Relaxed crystal structures

GeSi2O6 (C2/c), relaxed in r2SCAN+rVV10:
{"group": "C2/c", "cell": {"a": 10.338, "b": 10.427, "c": 5.179, "beta": 120.16}, "sites": [["Ge", "4e", 0, 0.1983, 0.25], ["Si", "8f", 0.2043, 0.4202, 0.2859], ["O", "8f", 0.1172, 0.105, 0.5576], ["O", "8f", 0.1117, 0.288, 0.1536], ["O", "8f", 0.1604, 0.4778, 0.5214]]}

GaGeO2(AsO4) (C2), relaxed in r2SCAN+rVV10:
{"group": "C2", "cell": {"a": 10.704, "b": 10.373, "c": 5.42, "beta": 120.84}, "sites": [["Ge", "2a", 0, 0.198, 0], ["Ge", "2b", 0, 0.8359, 0.5], ["Ga", "4c", 0.1947, 0.4307, 0.0411], ["As", "4c", 0.8075, 0.5965, 0.452], ["O", "4c", 0.1231, 0.1001, 0.3019], ["O", "4c", 0.889, 0.9212, 0.1945], ["O", "4c", 0.1076, 0.2775, 0.8999], ["O", "4c", 0.8814, 0.7443, 0.5839], ["O", "4c", 0.1349, 0.4853, 0.2908], ["O", "4c", 0.8621, 0.5629, 0.2207]]}

BeGeTeO6 (P42nm), relaxed in r2SCAN+rVV10:
{"group": "P4_2nm", "cell": {"a": 4.419, "c": 8.567}, "sites": [["Te", "2a", 0, 0, 0], ["Be", "2a", 0, 0, 0.3347], ["Ge", "2a", 0, 0, 0.6631], ["O", "4c", 0.3102, 0.3102, -0.0043], ["O", "4c", 0.301, 0.301, 0.3295], ["O", "4c", 0.3046, 0.3046, 0.6705]]}

Al2Ge2TeO10 (P42/mnm), relaxed in r2SCAN+rVV10:
{"group": "P4_2/mnm", "cell": {"a": 4.413, "c": 14.521}, "sites": [["Te", "2a", 0, 0, 0], ["Ge", "4e", 0, 0, 0.2062], ["Al", "4e", 0, 0, 0.3982], ["O", "4f", 0.3074, 0.3074, 0], ["O", "8j", 0.3024, 0.3024, 0.1989], ["O", "8j", 0.3034, 0.3034, 0.3987]]}

AlGe2AsO8 (Cmmm), relaxed in r2SCAN+rVV10:
{"group": "Cmmm", "cell": {"a": 6.184, "b": 6.185, "c": 5.693}, "sites": [["Al", "2a", 0, 0, 0], ["As", "2d", 0, 0, 0.5], ["Ge", "4l", 0, 0.5, 0.2459], ["O", "4g", 0.3047, 0, 0], ["O", "4h", 0.3025, 0, 0.5], ["O", "8n", 0, 0.1917, 0.2583]]}

AlGe2AsO8 (Immm), relaxed in r2SCAN+rVV10:
{"group": "Immm", "cell": {"a": 6.18, "b": 6.192, "c": 5.696}, "sites": [["Al", "2a", 0, 0, 0], ["As", "2c", 0.5, 0.5, 0], ["Ge", "4j", 0.5, 0, 0.2403], ["O", "4e", 0.3012, 0, 0], ["O", "4f", 0.1935, 0.5, 0], ["O", "8l", 0, 0.1913, 0.2585]]}

AlGe2AsO8 (Cmmm), relaxed in r2SCAN:
{"group": "Cmmm", "cell": {"a": 6.202, "b": 6.203, "c": 5.696}, "sites": [["Al", "2a", 0, 0, 0], ["As", "2d", 0, 0, 0.5], ["Ge", "4l", 0, 0.5, 0.246], ["O", "4g", 0.3051, 0, 0], ["O", "4h", 0.3028, 0, 0.5], ["O", "8n", 0, 0.1913, 0.2584]]}

GaGeO2(AsO4) (P42nm), relaxed in r2SCAN:
{"group": "P4_2nm", "cell": {"a": 4.427, "c": 8.628}, "sites": [["As", "2a", 0, 0, 0], ["Ga", "2a", 0, 0, 0.3333], ["Ge", "2a", 0, 0, 0.6648], ["O", "4c", 0.2975, 0.2975, 0.0039], ["O", "4c", 0.3135, 0.3135, 0.3365], ["O", "4c", 0.3054, 0.3054, 0.6576]]}

GaAl3Ge4As4O24 (Cmm2), relaxed in r2SCAN+rVV10:
{"group": "Cmm2", "cell": {"a": 6.189, "b": 6.183, "c": 17.069}, "sites": [["As", "2a", 0, 0, -0.001], ["Ga", "2a", 0, 0, 0.1679], ["Ge", "2a", 0, 0, 0.3358], ["As", "2a", 0, 0, 0.5022], ["Al", "2a", 0, 0, 0.6679], ["Ge", "2a", 0, 0, 0.8326], ["As", "2b", 0, 0.5, 0.2528], ["Al", "2b", 0, 0.5, 0.419], ["Ge", "2b", 0, 0.5, 0.5841], ["As", "2b", 0, 0.5, 0.7508], ["Al", "2b", 0, 0.5, 0.9168], ["Ge", "2b", 0, 0.5, 0.0824], ["O", "4d", 0.3, 0, -0.0006], ["O", "4d", 0.3125, 0, 0.1696], ["O", "4d", 0.3075, 0, 0.3339], ["O", "4d", 0.3004, 0, 0.5017], ["O", "4d", 0.308, 0, 0.6695], ["O", "4d", 0.308, 0, 0.8316], ["O", "4e", 0, 0.2027, 0.2544], ["O", "4e", 0, 0.1921, 0.4209], ["O", "4e", 0, 0.192, 0.5829], ["O", "4e", 0, 0.1996, 0.7504], ["O", "4e", 0, 0.1921, 0.9179], ["O", "4e", 0, 0.1949, 0.079]]}

GaAl3Ge4As4O24 (P-3), relaxed in r2SCAN+rVV10:
{"group": "P-3", "cell": {"a": 4.734, "c": 16.863}, "sites": [["Ga", "1a", 0, 0, 0], ["Al", "1b", 0, 0, 0.5], ["Al", "2c", 0, 0, 0.2516], ["Ge", "2d", "1/3", "2/3", 0.1278], ["As", "2d", "1/3", "2/3", 0.8727], ["As", "2d", "1/3", "2/3", 0.3758], ["Ge", "2d", "1/3", "2/3", 0.6242], ["O", "6g", 0.3553, 0.0074, 0.0671], ["O", "6g", -0.0086, -0.3453, 0.1869], ["O", "6g", 0.0082, 0.3473, 0.3161], ["O", "6g", -0.347, -0.0081, 0.4355]]}

GaAl3Ge4As4O24 (Pmm2), relaxed in r2SCAN+rVV10:
{"group": "Pmm2", "cell": {"a": 6.19, "b": 6.184, "c": 8.534}, "sites": [["As", "1a", 0, 0, -0.0027], ["Ga", "1a", 0, 0, 0.3326], ["Ge", "1a", 0, 0, 0.666], ["As", "1d", 0.5, 0.5, -0.001], ["Al", "1d", 0.5, 0.5, 0.3329], ["Ge", "1d", 0.5, 0.5, 0.6648], ["As", "1b", 0, 0.5, 0.5007], ["Al", "1b", 0, 0.5, 0.8329], ["Ge", "1b", 0, 0.5, 0.1637], ["As", "1c", 0.5, 0, 0.5004], ["Al", "1c", 0.5, 0, 0.8327], ["Ge", "1c", 0.5, 0, 0.1633], ["O", "2e", 0.3005, 0, -0.0018], ["O", "2e", 0.3119, 0, 0.336], ["O", "2e", 0.3081, 0, 0.6621], ["O", "2f", 0.2002, 0.5, -0.0019], ["O", "2f", 0.1913, 0.5, 0.3362], ["O", "2f", 0.1926, 0.5, 0.6629], ["O", "2g", 0, 0.2029, 0.5042], ["O", "2g", 0, 0.192, 0.8357], ["O", "2g", 0, 0.1951, 0.1562], ["O", "2h", 0.5, 0.3006, 0.4992], ["O", "2h", 0.5, 0.3078, 0.836], ["O", "2h", 0.5, 0.3081, 0.1616]]}
